Relaxed point defects in Er4Zr3O12 (P-1)

Each is one defect in a periodic cell, named by the atoms that it adds and removes. Nearby atoms may have rearranged, and its site needn't be the most stable one. Unless it was free, the lattice is the bulk crystal's, which may come from another functional.

Zr in place of one Er atom (Er31O96Zr25, charge -1), relaxed in r2SCAN:
152
Lattice="1.966 2.5769 -12.5574 3.0726 -11.1803 -6.2693 -11.5662 1.2884 -6.2788" pbc="T T T"
O -3.5 -6.627 -22.379
O -6.365 -5.362 -21.452
Er -5.369 -7.305 -21.267
Zr -2.363 -5.449 -20.928
O -1.543 -7.659 -20.728
O -4.151 -5.886 -19.895
Zr -5.291 -4.135 -19.773
O -8.989 2.018 -19.563
O -7.854 -4.223 -19.513
O -5.547 -8.155 -19.181
O 0.727 -8.104 -19.215
O -1.511 -4.461 -19.231
O -6.614 -1.738 -19.205
Zr -1.26 -8.591 -18.874
Zr -8.507 -2.38 -18.856
O -4.364 -2.867 -18.434
O -1.88 -6.859 -17.969
Er 2.147 -6.915 -17.979
Er -5.188 -0.619 -17.979
Er -4.116 -6.963 -17.944
O -5.663 -5.159 -17.806
O 0.651 -5.23 -17.681
O -6.738 1.079 -17.714
Zr -1.255 -5.222 -16.872
O -8.273 -3.273 -16.903
O -2.098 -3.283 -16.904
O -9.311 2.946 -16.916
Zr -7.499 -5.241 -16.847
Zr -8.559 0.966 -16.789
Er -4.435 -3.698 -16.368
Er 1.835 -3.722 -16.382
Er -5.474 2.594 -16.355
O -4.408 0.676 -16.161
O -4.469 -8.015 -16.092
O 1.852 -7.992 -16.105
O -3.371 -5.596 -16.149
O 2.96 -5.59 -16.093
O 0.754 -1.767 -16.134
O -5.518 -1.739 -16.111
O -7.441 -6.665 -15.289
O -6.323 -4.281 -15.295
O -0.077 -4.246 -15.323
O -2.23 -0.425 -15.267
O -7.353 1.966 -15.265
O -1.165 -6.648 -15.222
O -8.481 -0.439 -15.235
Er -6.349 -8.538 -15.009
Er -0.055 -8.526 -15.04
Er -7.387 -2.321 -15.005
Er -1.151 -2.315 -15.042
Zr -3.231 -6.992 -14.612
Zr -4.318 -0.751 -14.618
Zr 1.948 -0.757 -14.638
O -2.506 -8.99 -14.509
O 3.819 -8.984 -14.502
Zr 3.069 -6.99 -14.548
O -3.575 -2.731 -14.478
O 2.72 -2.731 -14.51
O -5.096 -7.036 -13.679
O 1.214 -7.034 -13.691
O -6.14 -0.838 -13.665
O 0.126 -0.812 -13.704
Er -6.654 -5.359 -13.394
Er -0.376 -5.337 -13.444
Er -7.704 0.851 -13.399
Er -1.436 0.882 -13.43
O -8.921 -5.532 -13.291
O -9.968 0.684 -13.251
O -2.629 -5.531 -13.229
O -3.675 0.69 -13.249
O -0.25 -9.38 -12.966
O -1.302 -3.15 -12.967
O -6.541 -9.37 -12.942
O -7.57 -3.173 -12.94
Zr -2.219 -9.88 -12.565
Zr -3.273 -3.662 -12.532
O 1.058 -4.143 -12.211
O -6.288 2.034 -12.177
O -0.006 2.069 -12.201
O -5.233 -4.18 -12.143
O -2.805 -8.019 -11.902
O 3.425 -8.016 -11.916
O 2.381 -1.779 -11.859
O -3.9 -1.801 -11.842
Er -5.085 -8.178 -11.734
Er 1.166 -8.184 -11.74
Er -6.148 -1.985 -11.696
Er 0.133 -1.959 -11.74
O -0.365 -6.477 -11.476
O -1.433 -0.257 -11.452
O -6.702 -6.48 -11.393
O -7.736 -0.287 -11.436
O -9.259 -4.575 -10.636
O -2.911 -4.532 -10.626
O -4.017 1.641 -10.623
O -10.319 1.67 -10.626
Zr -8.527 -6.559 -10.469
Zr -2.19 -6.515 -10.548
Zr -9.571 -0.311 -10.518
Zr -3.26 -0.305 -10.516
O -4.261 -6.83 -10.055
Er 0.87 -4.988 -10.145
Er -6.466 1.215 -10.112
Er -0.183 1.237 -10.124
Er -5.473 -5.035 -9.996
O 0.799 -9.265 -9.866
O 1.967 -6.873 -9.942
O -0.199 -3.04 -9.859
O -5.373 -0.659 -9.889
O 0.911 -0.643 -9.881
O -6.517 -3.057 -9.82
O -2.2 -7.898 -8.955
O -0.992 -5.559 -9.014
O -9.495 -1.696 -8.961
O -3.175 -1.689 -8.954
O -8.364 0.681 -9.011
O -2.046 0.691 -9.007
O -7.415 -5.529 -8.92
Er -1.112 -9.823 -8.725
Er -8.41 -3.559 -8.71
Er -2.095 -3.595 -8.736
Zr 2.022 -8.272 -8.391
Zr 0.984 -2.062 -8.351
O -4.486 -3.951 -8.258
Zr -5.288 -2.031 -8.329
O 2.763 -10.247 -8.216
O 1.747 -4.036 -8.224
O 0.204 -8.359 -7.415
O -7.125 -2.053 -7.405
O -0.846 -2.132 -7.408
Er -1.325 -6.668 -7.122
Er -8.692 -0.386 -7.125
Er -2.409 -0.409 -7.149
O -4.651 -0.587 -6.955
O -2.322 -4.522 -6.714
Zr -4.33 -5.091 -6.434
Zr 3.063 -11.173 -6.278
Zr 2.023 -4.95 -6.28
Zr 0.98 1.269 -6.286
O 0.054 -5.452 -5.898
O -7.274 0.83 -5.901
O -0.996 0.783 -5.907
O -4.918 -3.135 -5.604
O 1.371 -3.098 -5.576
O 2.431 -9.329 -5.516
Er -0.904 -3.281 -5.46
O -2.442 -1.56 -5.182
O -5.036 0.386 -4.358
Zr -4.294 -1.63 -4.288
Er -1.22 -0.06 -3.843
O -0.108 -1.933 -3.63
O -3.098 -0.597 -2.748

Zr in place of one Er atom (Er15O48Zr13, charge +1), relaxed in HSE06:
76
Lattice="7.3194 -6.2343 0.0047 7.2576 1.2885 -6.2786 10.5214 4.9459 6.2742" pbc="T T T"
O 13.969 -3.108 -5.497
Er 11.698 -3.249 -5.428
O 10.119 -1.55 -5.157
O 7.545 0.361 -4.347
Zr 8.3 -1.616 -4.213
Zr 14.573 -1.626 -4.191
Er 11.368 -0.065 -3.821
O 12.487 -1.94 -3.574
O 11.365 -4.332 -3.541
O 10.313 1.901 -3.533
O 8.371 -3.007 -2.659
O 9.485 -0.614 -2.717
O 13.593 3.219 -2.685
O 14.67 -2.975 -2.574
O 15.789 -0.649 -2.613
Er 8.415 1.333 -2.452
Er 9.464 -4.891 -2.443
Er 14.701 1.345 -2.448
Zr 11.511 2.91 -2.065
Zr 12.548 -3.359 -2.045
O 5.997 0.92 -1.938
O 12.273 0.927 -1.922
O 18.534 0.934 -1.938
O 10.748 -3.388 -1.096
O 15.953 2.816 -1.139
O 9.637 2.94 -1.121
Er 14.393 4.538 -0.861
Er 9.143 -1.705 -0.839
Zr 15.416 -1.685 -0.843
O 6.885 -1.861 -0.723
O 13.298 -1.86 -0.689
O 19.461 -1.865 -0.716
O 14.551 0.422 -0.388
O 1.965 0.5 -0.384
O 8.243 0.508 -0.385
O 20.785 0.496 -0.391
Zr 6.277 -0.011 0.003
Zr 12.543 0.012 0.006
Zr 18.832 -0.002 -0.021
Zr 17.779 6.225 -0.008
O 16.837 -0.587 0.278
O 4.314 -0.504 0.395
O 10.599 -0.509 0.358
O 23.131 -0.499 0.374
O 18.182 1.814 0.741
O 5.653 1.861 0.7
O 11.924 1.854 0.697
Er 9.665 1.705 0.829
Er 15.936 1.721 0.834
Er 10.71 -4.546 0.855
O 15.389 -2.762 1.028
O 14.362 3.398 1.104
O 9.131 -2.813 1.156
O 6.598 -0.943 1.941
O 12.808 -0.924 1.933
O 19.078 -0.921 1.925
Zr 13.572 -2.894 2.052
Zr 12.544 3.347 2.055
Er 10.41 -1.339 2.441
Er 16.676 -1.335 2.427
Er 15.621 4.892 2.433
O 10.432 3.002 2.635
O 16.721 3.01 2.649
O 11.504 -3.225 2.663
O 9.318 0.596 2.695
O 15.609 0.602 2.688
O 14.785 -1.911 3.523
O 13.726 4.336 3.542
O 12.612 1.938 3.592
Er 13.725 0.059 3.825
Zr 10.522 1.613 4.193
Zr 16.795 1.612 4.192
O 17.545 -0.361 4.349
O 14.982 1.53 5.147
Er 13.404 3.241 5.429
O 11.14 3.074 5.556

Zr in place of one Er atom (Er15O48Zr13, atomic moments summing to 0.7 μB), loosely relaxed in HSE06:
76
Lattice="7.3194 -6.2343 0.0047 7.2576 1.2885 -6.2786 10.5214 4.9459 6.2742" pbc="T T T"
O 13.968 -3.109 -5.511
Er 11.696 -3.241 -5.43
O 10.11 -1.559 -5.155
O 7.539 0.362 -4.347
Zr 8.292 -1.618 -4.213
Zr 14.591 -1.625 -4.206
Er 11.374 -0.057 -3.786
O 12.497 -1.931 -3.579
O 11.358 -4.323 -3.545
O 10.299 1.886 -3.524
O 8.381 -3.016 -2.67
O 9.477 -0.612 -2.718
O 13.614 3.243 -2.663
O 14.663 -2.978 -2.604
O 15.789 -0.666 -2.636
Er 8.41 1.343 -2.457
Er 14.691 1.346 -2.462
Er 9.476 -4.903 -2.442
Zr 12.557 -3.32 -2.031
O 12.329 0.988 -1.978
Zr 11.511 2.905 -2.021
O 5.977 0.936 -1.932
O 18.525 0.946 -1.921
O 10.758 -3.398 -1.08
O 15.948 2.825 -1.123
O 9.605 2.942 -1.138
Er 14.393 4.55 -0.876
O 19.468 -1.795 -0.767
Er 9.195 -1.68 -0.823
Zr 15.429 -1.688 -0.844
O 6.92 -1.871 -0.72
O 13.372 -1.959 -0.597
O 14.589 0.379 -0.46
O 1.97 0.492 -0.377
O 8.231 0.511 -0.403
O 20.787 0.528 -0.396
Zr 6.274 -0.023 -0.004
Zr 12.546 0.012 0.007
Zr 18.836 0.014 -0.013
Zr 17.781 6.223 -0.007
O 16.85 -0.591 0.29
O 4.316 -0.531 0.403
O 23.131 -0.493 0.375
O 10.555 -0.458 0.457
O 11.811 2.005 0.521
O 5.658 1.811 0.745
O 18.149 1.826 0.744
Er 9.638 1.703 0.834
Er 15.888 1.698 0.827
Er 10.718 -4.558 0.879
O 9.145 -2.829 1.144
O 15.414 -2.766 1.056
O 14.354 3.403 1.088
O 6.62 -0.948 1.921
O 19.092 -0.94 1.916
O 12.771 -1 1.98
Zr 12.523 3.301 2.011
Zr 13.577 -2.904 2.051
Er 16.683 -1.345 2.424
Er 15.605 4.895 2.436
Er 10.425 -1.351 2.47
O 10.433 2.997 2.649
O 11.491 -3.261 2.666
O 9.316 0.604 2.721
O 15.627 0.597 2.694
O 16.712 3.017 2.664
O 14.809 -1.897 3.53
O 13.729 4.328 3.54
O 12.602 1.926 3.57
Er 13.723 0.051 3.787
Zr 10.505 1.609 4.202
Zr 16.809 1.614 4.194
O 17.559 -0.366 4.35
O 14.99 1.543 5.142
Er 13.408 3.237 5.422
O 11.147 3.074 5.561

Zr in place of one Er atom (Er15O48Zr13, charge -1), relaxed in HSE06:
76
Lattice="7.3194 -6.2343 0.0047 7.2576 1.2885 -6.2786 10.5214 4.9459 6.2742" pbc="T T T"
Zr 14.589 -4.937 -6.26
O 13.925 -3.112 -5.493
Er 11.657 -3.274 -5.44
O 10.131 -1.55 -5.17
O 7.571 0.348 -4.365
Zr 8.308 -1.662 -4.246
Zr 14.525 -1.606 -4.189
Er 11.386 -0.011 -3.787
O 10.301 1.961 -3.555
O 11.375 -4.328 -3.547
O 12.478 -1.926 -3.546
O 8.38 -3.013 -2.665
O 9.506 -0.627 -2.717
O 13.546 3.314 -2.712
O 14.734 -2.993 -2.618
O 15.617 -0.575 -2.641
Er 9.478 -4.895 -2.481
Er 8.424 1.287 -2.446
Er 14.594 1.4 -2.407
Zr 11.439 3.153 -2.129
Zr 12.604 -3.321 -1.992
O 6.036 0.92 -1.954
O 18.584 1.01 -1.981
O 12.249 0.941 -1.903
O 10.751 -3.396 -1.113
O 9.654 2.713 -1.078
O 15.967 2.869 -1.137
Zr 15.838 -1.776 -0.956
Er 14.43 4.542 -0.867
Er 9.171 -1.706 -0.811
O 6.895 -1.892 -0.695
O 13.244 -1.88 -0.67
O 20.762 0.438 -0.453
O 8.251 0.434 -0.371
O 1.962 0.514 -0.406
O 14.489 0.625 -0.357
O 12.277 4.168 -0.446
Zr 18.763 -0.135 -0.167
Zr 6.277 -0.02 -0.001
Zr 12.579 -0.007 -0.023
O 10.6 -0.556 0.428
O 4.3 -0.485 0.381
O 16.773 -0.5 0.377
O 23.138 -0.485 0.374
O 5.698 1.853 0.627
O 18.207 1.786 0.716
Er 10.739 -4.537 0.819
Er 15.949 1.73 0.834
Er 9.708 1.597 0.87
O 11.932 1.75 0.862
O 15.478 -2.776 0.991
O 14.434 3.425 1.139
O 9.091 -2.838 1.175
Zr 13.643 -2.826 1.937
O 6.524 -0.911 1.932
O 12.925 -0.894 1.926
O 19.047 -0.921 1.926
Zr 12.555 3.371 1.961
Er 16.69 -1.325 2.444
Er 15.635 4.904 2.439
O 11.566 -3.178 2.459
Er 10.33 -1.397 2.581
O 10.428 3.007 2.637
O 9.278 0.591 2.744
O 15.628 0.634 2.714
O 16.749 3.026 2.67
O 14.827 -1.902 3.505
O 13.744 4.357 3.531
O 12.635 1.99 3.604
Er 13.719 0.079 3.794
Zr 10.534 1.645 4.175
Zr 16.802 1.612 4.199
O 17.543 -0.356 4.365
O 14.984 1.535 5.156
Er 13.397 3.249 5.404
O 11.142 3.09 5.566

Zr in place of one Er atom (Er15O48Zr13, charge -2, atomic moments summing to 0.6 μB), loosely relaxed in HSE06:
76
Lattice="7.3194 -6.2343 0.0047 7.2576 1.2885 -6.2786 10.5214 4.9459 6.2742" pbc="T T T"
O 13.913 -3.106 -5.511
Er 11.652 -3.264 -5.438
O 10.13 -1.545 -5.181
O 7.577 0.348 -4.372
Zr 8.31 -1.673 -4.252
Zr 14.533 -1.598 -4.199
Er 11.394 0.006 -3.777
O 11.381 -4.329 -3.551
O 12.475 -1.928 -3.562
O 10.311 1.963 -3.55
O 8.385 -3.015 -2.662
O 14.733 -3.017 -2.661
O 9.517 -0.631 -2.721
O 13.522 3.295 -2.674
O 15.597 -0.577 -2.643
Er 9.479 -4.898 -2.492
Er 8.466 1.299 -2.458
Er 14.584 1.388 -2.392
Zr 11.407 3.301 -2.096
Zr 12.618 -3.321 -2.01
O 6.037 0.922 -1.96
O 18.545 1.076 -1.972
O 12.29 0.837 -1.904
O 10.779 -3.382 -1.114
O 9.63 2.748 -1.059
O 15.951 2.879 -1.141
Zr 15.747 -1.78 -0.923
Er 14.398 4.541 -0.859
Er 9.179 -1.706 -0.812
O 6.896 -1.888 -0.701
O 13.358 -1.872 -0.727
O 8.265 0.429 -0.387
O 20.76 0.439 -0.427
O 1.954 0.516 -0.421
O 14.501 0.619 -0.335
O 12.249 4.073 -0.254
Zr 18.777 -0.174 -0.224
Zr 7.323 -6.219 0.014
Zr 6.285 -0.005 -0.005
Zr 12.582 -0.016 -0.033
O 16.781 -0.517 0.346
O 10.613 -0.581 0.425
O 4.306 -0.481 0.366
O 23.136 -0.487 0.374
O 5.727 1.857 0.623
O 18.201 1.809 0.715
Er 10.751 -4.554 0.813
Er 15.962 1.733 0.829
Er 9.714 1.599 0.864
O 11.94 1.692 0.9
O 15.448 -2.77 1.015
O 14.459 3.423 1.149
O 9.072 -2.838 1.156
O 6.525 -0.905 1.919
O 12.93 -0.906 1.933
Zr 12.551 3.381 1.928
Zr 13.621 -2.834 2.03
O 19.041 -0.907 1.965
O 11.529 -3.197 2.351
Er 16.697 -1.319 2.425
Er 15.639 4.902 2.435
Er 10.352 -1.397 2.617
O 10.434 3.014 2.602
O 9.252 0.597 2.726
O 15.626 0.638 2.71
O 16.755 3.031 2.68
O 14.88 -1.904 3.54
O 13.753 4.362 3.524
O 12.637 1.994 3.613
Er 13.691 0.058 3.794
Zr 16.795 1.612 4.203
Zr 10.513 1.672 4.161
O 17.536 -0.348 4.365
O 14.98 1.532 5.156
Er 13.39 3.249 5.388
O 11.132 3.108 5.55

Zr in place of one Er atom (Er15O48Zr13, charge -3), loosely relaxed in HSE06:
76
Lattice="7.3194 -6.2343 0.0047 7.2576 1.2885 -6.2786 10.5214 4.9459 6.2742" pbc="T T T"
O 13.92 -3.103 -5.508
Er 11.659 -3.253 -5.429
O 10.128 -1.541 -5.179
O 7.574 0.349 -4.378
Zr 8.3 -1.679 -4.256
Zr 14.547 -1.596 -4.182
Er 11.403 0.007 -3.773
O 12.483 -1.936 -3.556
O 10.309 1.948 -3.56
O 11.38 -4.33 -3.549
O 8.381 -3.02 -2.668
O 14.743 -3.023 -2.653
O 9.523 -0.634 -2.716
O 13.541 3.243 -2.685
O 15.614 -0.586 -2.631
Er 9.474 -4.906 -2.501
Er 8.483 1.301 -2.464
Er 14.598 1.374 -2.383
Zr 11.438 3.38 -2.083
Zr 12.627 -3.326 -1.988
O 6.041 0.914 -1.969
O 18.518 1.119 -1.952
O 12.308 0.805 -1.909
O 10.773 -3.385 -1.119
O 9.644 2.753 -1.063
O 15.938 2.885 -1.146
Zr 15.766 -1.79 -0.907
Er 14.346 4.563 -0.885
Er 9.176 -1.708 -0.806
O 6.89 -1.879 -0.723
O 13.348 -1.861 -0.744
O 8.273 0.434 -0.386
O 1.948 0.502 -0.435
O 20.762 0.46 -0.374
Zr 18.795 -0.205 -0.285
O 14.502 0.628 -0.323
O 12.222 4.029 -0.197
Zr 7.309 -6.217 0.006
Zr 6.29 0.007 -0.005
Zr 12.581 -0.018 -0.036
O 16.791 -0.503 0.332
O 10.614 -0.582 0.416
O 4.311 -0.488 0.36
O 23.129 -0.484 0.365
O 5.725 1.868 0.594
O 18.192 1.835 0.711
Er 10.75 -4.575 0.799
Er 15.962 1.744 0.828
Er 9.711 1.602 0.868
O 11.934 1.68 0.909
O 15.445 -2.75 1.024
O 14.456 3.425 1.143
O 9.065 -2.842 1.15
O 6.534 -0.907 1.917
O 12.916 -0.883 1.932
Zr 12.551 3.378 1.929
O 19.041 -0.916 1.983
Zr 13.59 -2.82 2.103
O 11.506 -3.225 2.297
Er 16.706 -1.308 2.408
Er 15.636 4.905 2.423
O 10.427 3.016 2.589
Er 10.419 -1.397 2.653
O 9.252 0.591 2.723
O 15.615 0.641 2.701
O 16.745 3.035 2.679
O 13.765 4.358 3.528
O 14.94 -1.894 3.554
O 12.635 1.992 3.614
Er 13.655 0.01 3.814
Zr 16.78 1.608 4.196
Zr 10.491 1.694 4.159
O 17.531 -0.343 4.365
O 14.975 1.527 5.159
Er 13.385 3.239 5.381
O 11.125 3.118 5.54

Er in place of one Zr atom (Er17O48Zr11, charge +3), loosely relaxed in r2SCAN:
76
Lattice="7.3194 -6.2343 0.0047 7.2576 1.2885 -6.2786 10.5214 4.9459 6.2742" pbc="T T T"
O 13.702 -2.888 -5.611
Er 11.535 -3.018 -5.35
O 10.06 -1.402 -5.185
Zr 8.256 -1.564 -4.173
Zr 14.54 -1.588 -4.186
O 7.485 0.378 -4.25
Er 11.363 0.001 -3.762
O 11.462 -4.368 -3.64
O 10.263 1.931 -3.59
O 12.421 -1.883 -3.484
O 8.407 -3.006 -2.705
O 14.64 -3.007 -2.664
O 9.487 -0.592 -2.7
O 15.772 -0.609 -2.721
O 13.585 3.227 -2.747
Er 9.537 -4.878 -2.509
Er 14.631 1.303 -2.452
Er 8.429 1.352 -2.41
Zr 11.473 2.935 -2.135
Zr 12.59 -3.352 -2.016
O 6.008 0.886 -1.918
O 18.579 0.867 -1.947
O 12.26 0.97 -1.902
O 10.734 -3.405 -1.159
O 15.84 2.662 -1.171
O 9.699 2.841 -1.112
Er 14.319 4.405 -0.969
Er 9.175 -1.734 -0.858
O 6.915 -1.801 -0.792
O 19.396 -1.826 -0.794
Er 15.483 -1.687 -0.822
O 13.225 -1.918 -0.578
O 17.597 4.446 -0.556
O 2.13 0.426 -0.497
O 14.52 0.431 -0.372
O 20.943 0.412 -0.289
O 8.297 0.513 -0.322
O 16.349 5.019 -0.101
Zr 6.342 0.019 0.004
Zr 12.547 0.009 0.043
Zr 18.874 -0.001 0.001
Er 7.476 -5.916 0.138
O 10.584 -0.527 0.362
O 4.372 -0.446 0.447
O 16.9 -0.446 0.435
O 5.681 1.919 0.618
O 18.223 1.982 0.557
Er 10.766 -4.516 0.81
Er 15.933 1.694 0.844
O 11.982 1.832 0.849
Er 9.699 1.757 0.866
O 9.079 -2.913 1.092
O 15.471 -2.801 1.144
O 14.366 3.461 1.103
O 6.544 -0.928 1.934
O 19.144 -0.95 1.931
Zr 13.595 -2.83 1.998
O 12.814 -0.866 1.967
Zr 12.561 3.334 2.152
Er 10.383 -1.373 2.433
Er 16.682 -1.322 2.505
Er 15.69 4.86 2.461
O 11.505 -3.22 2.574
O 16.725 2.963 2.636
O 9.336 0.591 2.71
O 15.561 0.619 2.746
O 10.433 3.003 2.725
O 13.85 4.324 3.535
O 14.754 -1.877 3.555
Er 13.697 0.069 3.883
O 12.503 2.042 3.883
Zr 10.415 1.492 4.208
Zr 16.803 1.597 4.235
O 17.632 -0.292 4.316
O 14.951 1.582 5.154
Er 13.597 3.314 5.425

Er in place of one Zr atom (Er17O48Zr11, charge +2, atomic moments summing to 0.9 μB), loosely relaxed in r2SCAN:
76
Lattice="7.3194 -6.2343 0.0047 7.2576 1.2885 -6.2786 10.5214 4.9459 6.2742" pbc="T T T"
Er 11.634 -3.247 -5.396
O 10.127 -1.553 -5.177
O 14.109 -3.432 -4.959
Er 14.538 -1.309 -4.432
O 7.546 0.25 -4.357
Zr 8.331 -1.657 -4.205
Er 11.365 -0.002 -3.841
O 12.408 -1.896 -3.653
O 11.288 -4.355 -3.585
O 10.321 1.929 -3.565
O 14.517 -3.36 -3.547
O 9.51 -0.583 -2.724
O 15.722 -0.61 -2.712
O 8.369 -3.001 -2.611
O 13.589 3.25 -2.591
Er 8.451 1.308 -2.518
Er 9.476 -4.908 -2.425
Er 14.685 1.373 -2.418
Zr 12.472 -3.284 -2.12
O 6.02 1.019 -1.962
Zr 11.49 2.9 -2.013
O 12.241 0.923 -1.925
O 18.547 0.897 -1.924
O 10.726 -3.391 -1.154
O 9.559 2.864 -1.188
O 15.986 2.839 -1.115
O 13.297 -1.836 -0.919
Er 9.18 -1.679 -0.839
Er 15.504 -1.576 -0.771
Er 14.371 4.516 -0.83
O 19.419 -1.888 -0.606
O 6.887 -1.968 -0.467
O 8.227 0.483 -0.41
O 20.789 0.49 -0.365
O 2.05 0.445 -0.305
O 14.522 0.546 -0.336
Zr 12.55 0.008 -0.031
Zr 18.832 0.004 0.028
Zr 6.269 0.135 -0.012
Zr 17.801 6.026 0.01
O 4.221 -0.433 0.273
O 10.595 -0.464 0.363
O 16.856 -0.463 0.448
O 23.148 -0.494 0.359
O 11.908 1.875 0.654
O 18.198 1.853 0.744
O 5.628 1.954 0.68
Er 9.658 1.717 0.827
Er 10.703 -4.402 0.913
Er 15.943 1.723 0.874
O 9.277 -2.75 1.079
O 14.39 3.419 1.13
O 15.434 -2.806 1.152
O 12.862 -0.951 1.9
O 6.396 -0.589 1.935
O 19.073 -0.9 1.998
Zr 12.537 3.347 2.02
Zr 13.621 -2.898 2.122
Er 10.403 -1.346 2.448
Er 16.694 -1.349 2.492
Er 15.619 4.903 2.455
O 11.515 -3.208 2.742
O 9.314 0.606 2.696
O 10.46 2.998 2.653
O 16.718 3.035 2.722
O 15.65 0.608 2.766
O 14.819 -1.897 3.597
O 12.642 1.903 3.554
O 13.741 4.325 3.558
Er 13.734 0.027 3.822
Zr 10.515 1.557 4.165
Zr 16.81 1.651 4.212
O 17.592 -0.31 4.544
O 15.013 1.505 5.204
Er 13.439 3.123 5.359
O 11.197 3.016 5.545

Er in place of one Zr atom (Er33O96Zr23, charge -1), loosely relaxed in r2SCAN:
152
Lattice="1.966 2.5769 -12.5574 3.0726 -11.1803 -6.2693 -11.5662 1.2884 -6.2788" pbc="T T T"
O -3.475 -6.691 -22.395
O -6.485 -5.406 -21.445
Er -5.367 -7.24 -21.275
Zr -2.277 -5.702 -20.893
O -1.521 -7.683 -20.771
O -4.099 -5.763 -19.95
Er -5.691 -4.066 -19.709
O -7.952 -4.217 -19.537
O -1.657 -4.227 -19.536
O -8.973 1.995 -19.543
O -5.543 -8.089 -19.208
O 0.728 -8.102 -19.219
O -6.602 -1.852 -19.198
Zr -1.239 -8.597 -18.834
O -4.256 -2.864 -18.458
O -1.864 -6.733 -18.127
Er -4.125 -6.887 -17.989
Er 2.133 -6.899 -17.984
Er -5.171 -0.66 -17.991
O -5.697 -5.198 -17.709
O 0.572 -5.183 -17.722
O -6.737 1.039 -17.717
O -8.28 -3.286 -16.886
O -2.002 -3.272 -16.899
O -9.321 2.964 -16.905
Zr -1.241 -5.246 -16.775
Zr -8.565 0.983 -16.776
Zr -7.521 -5.26 -16.749
Er -4.444 -3.706 -16.397
Er 1.855 -3.694 -16.395
Er -5.487 2.533 -16.397
O -3.338 -5.583 -16.166
O 2.865 -5.606 -16.165
O -4.387 0.652 -16.166
O -4.452 -7.99 -16.124
O 1.806 -8.008 -16.118
O -5.507 -1.751 -16.119
O 0.765 -1.749 -16.124
O -6.312 -4.257 -15.269
O -0.044 -4.258 -15.272
O -7.361 1.974 -15.279
O -7.434 -6.661 -15.192
O -1.155 -6.662 -15.233
O -8.481 -0.424 -15.228
O -2.211 -0.429 -15.235
Er -6.337 -8.545 -14.997
Er -0.055 -8.54 -14.986
Er -7.392 -2.308 -14.999
Er -1.108 -2.308 -15.005
Zr -3.25 -6.993 -14.623
Zr 3.024 -6.982 -14.632
Zr -4.306 -0.76 -14.622
Zr 1.971 -0.758 -14.618
O -2.496 -8.973 -14.492
O 3.752 -8.996 -14.484
O -3.546 -2.736 -14.5
O 2.704 -2.734 -14.473
O -5.068 -7.063 -13.699
O 1.184 -7.059 -13.665
O -6.132 -0.811 -13.682
O 0.139 -0.819 -13.68
Er -6.631 -5.354 -13.383
Er -0.368 -5.358 -13.401
Er -7.703 0.885 -13.409
Er -1.429 0.873 -13.408
O -2.628 -5.514 -13.266
O -9.953 0.729 -13.274
O -3.685 0.716 -13.266
O -8.887 -5.522 -13.188
O -6.529 -9.385 -12.923
O -0.249 -9.384 -12.915
O -7.571 -3.137 -12.935
O -1.291 -3.145 -12.939
Zr -2.221 -9.884 -12.553
Zr 4.052 -9.879 -12.559
Zr -3.258 -3.646 -12.559
Zr 3.004 -3.654 -12.549
Zr -9.536 -3.639 -12.519
O 1.034 -4.154 -12.164
O -5.224 -4.117 -12.186
O -0.01 2.043 -12.184
O -6.278 2.081 -12.189
O -2.843 -8.015 -11.851
O -3.885 -1.775 -11.861
O 3.426 -8.023 -11.822
O 2.376 -1.786 -11.838
Er -5.107 -8.158 -11.708
Er 1.176 -8.179 -11.687
Er 0.127 -1.953 -11.708
Er -6.142 -1.947 -11.715
O -6.543 -6.462 -11.462
O -0.389 -6.487 -11.424
O -1.446 -0.261 -11.437
O -7.714 -0.249 -11.441
Er -8.516 -6.518 -10.576
O -2.97 -4.561 -10.627
O -9.325 -4.421 -10.591
O -10.288 1.663 -10.632
O -4.025 1.676 -10.626
Zr -2.222 -6.541 -10.491
Zr -9.544 -0.312 -10.501
Zr -3.272 -0.304 -10.499
Er -5.427 -5.002 -10.11
Er 0.863 -5 -10.095
Er -6.462 1.241 -10.12
Er -0.192 1.233 -10.113
O -4.3 -6.868 -9.866
O -5.361 -0.633 -9.889
O 0.908 -0.645 -9.884
O 0.847 -9.28 -9.813
O 1.954 -6.882 -9.825
O -6.478 -3.026 -9.843
O -0.213 -3.043 -9.835
O -7.256 -5.506 -8.956
O -1.03 -5.544 -8.993
O -3.192 -1.713 -8.955
O -8.336 0.688 -8.997
O -2.076 0.682 -8.996
O -2.141 -7.954 -8.948
O -9.465 -1.707 -8.949
Er -1.041 -9.83 -8.721
Er -8.36 -3.6 -8.724
Er -2.099 -3.593 -8.724
Zr 2.046 -8.311 -8.264
Zr 0.989 -2.052 -8.331
Zr -5.287 -2.047 -8.342
O 2.818 -10.292 -8.248
O -4.519 -4.014 -8.213
O 1.749 -4.017 -8.217
O 0.181 -8.327 -7.4
O -7.11 -2.099 -7.396
O -0.848 -2.1 -7.403
Er -1.368 -6.636 -7.124
Er -8.686 -0.406 -7.128
Er -2.409 -0.405 -7.126
O -4.66 -0.568 -6.986
O -2.288 -4.43 -6.656
Zr 3.055 -11.172 -6.283
Zr -4.258 -4.939 -6.283
O 0.049 -5.43 -5.919
O -7.255 0.784 -5.908
O -0.987 0.792 -5.899
O 2.355 -9.324 -5.746
O -4.882 -3.073 -5.573
O 1.384 -3.038 -5.606
Er -0.862 -3.235 -5.438
O -2.43 -1.541 -5.163
O -5.008 0.383 -4.344
Zr -4.256 -1.597 -4.223
Er -1.17 -0.049 -3.839
O -0.075 -1.931 -3.614
O -3.053 -0.61 -2.722
